Relaxed crystal structures

TbCoC2 (Amm2), relaxed in r2SCAN:
{"group": "Amm2", "cell": {"a": 3.596, "b": 4.472, "c": 5.969}, "sites": [["Tb", "2a", 0, 0, 0], ["Co", "2b", 0.5, 0, 0.3849], ["C", "4e", 0.5, 0.1539, 0.693]]}

Ca3CoC4 (C2/m), relaxed in r2SCAN:
{"group": "C2/m", "cell": {"a": 16.713, "b": 3.69, "c": 3.944, "beta": 94.91}, "sites": [["Ca", "2a", 0, 0, 0], ["Ca", "4i", 0.1772, 0, 0.7297], ["Co", "2d", 0, 0.5, 0.5], ["C", "4i", 0.3281, 0, 0.7542], ["C", "4i", 0.4014, 0, 0.6661]]}

TbCoC (P42/mmc), relaxed in r2SCAN:
{"group": "P4_2/mmc", "cell": {"a": 3.634, "c": 6.976}, "sites": [["Tb", "2e", 0, 0, 0.25], ["Co", "2b", 0.5, 0.5, 0], ["C", "2c", 0, 0.5, 0]]}

PrCoC2 (Cc), relaxed in r2SCAN:
{"group": "Cc", "cell": {"a": 5.396, "b": 5.402, "c": 7.382, "beta": 102.08}, "sites": [["Pr", "4a", 0, 0.0742, 0], ["Co", "4a", 0.0571, 0.4287, 0.6949], ["C", "4a", 0.3303, 0.1795, 0.773], ["C", "4a", 0.4829, 0.076, 0.9263]]}

AcCoC2 (Amm2), relaxed in r2SCAN:
{"group": "Amm2", "cell": {"a": 4.122, "b": 4.573, "c": 6.215}, "sites": [["Ac", "2a", 0, 0, 0], ["Co", "2b", 0.5, 0, 0.3879], ["C", "4e", 0.5, 0.1501, 0.6898]]}

CaCoC2 (Amm2), relaxed in r2SCAN:
{"group": "Amm2", "cell": {"a": 3.814, "b": 4.487, "c": 5.82}, "sites": [["Ca", "2a", 0, 0, 0], ["Co", "2b", 0.5, 0, 0.3849], ["C", "4e", 0.5, 0.1509, 0.7026]]}

Sc3CoC4 (Immm), relaxed in r2SCAN:
{"group": "Immm", "cell": {"a": 3.429, "b": 4.323, "c": 11.918}, "sites": [["Sc", "2a", 0, 0, 0], ["Sc", "4j", 0.5, 0, 0.3119], ["Co", "2c", 0.5, 0.5, 0], ["C", "8l", 0, 0.3324, 0.3764]]}

Lu3CoC4 (Immm), relaxed in r2SCAN:
{"group": "Immm", "cell": {"a": 3.58, "b": 4.478, "c": 12.484}, "sites": [["Lu", "2a", 0, 0, 0], ["Lu", "4j", 0.5, 0, 0.3145], ["Co", "2c", 0.5, 0.5, 0], ["C", "8l", 0, 0.3372, 0.3762]]}

Pr3CoC4 (C2/m), relaxed in r2SCAN:
{"group": "C2/m", "cell": {"a": 16.394, "b": 3.774, "c": 4.299, "beta": 98.27}, "sites": [["Pr", "2a", 0, 0, 0], ["Pr", "4i", 0.1757, 0, 0.715], ["Co", "2d", 0, 0.5, 0.5], ["C", "4i", 0.3337, 0, 0.7789], ["C", "4i", 0.4045, 0, 0.6591]]}

ScNiC2 (P4/nmm), relaxed in r2SCAN:
{"group": "P4/nmm", "origin": 2, "cell": {"a": 3.347, "c": 7.25}, "sites": [["Sc", "2c", 0.25, 0.25, 0.3427], ["Ni", "2a", 0.75, 0.25, 0], ["C", "2c", 0.25, 0.25, 0.6463], ["C", "2c", 0.25, 0.25, 0.8355]]}
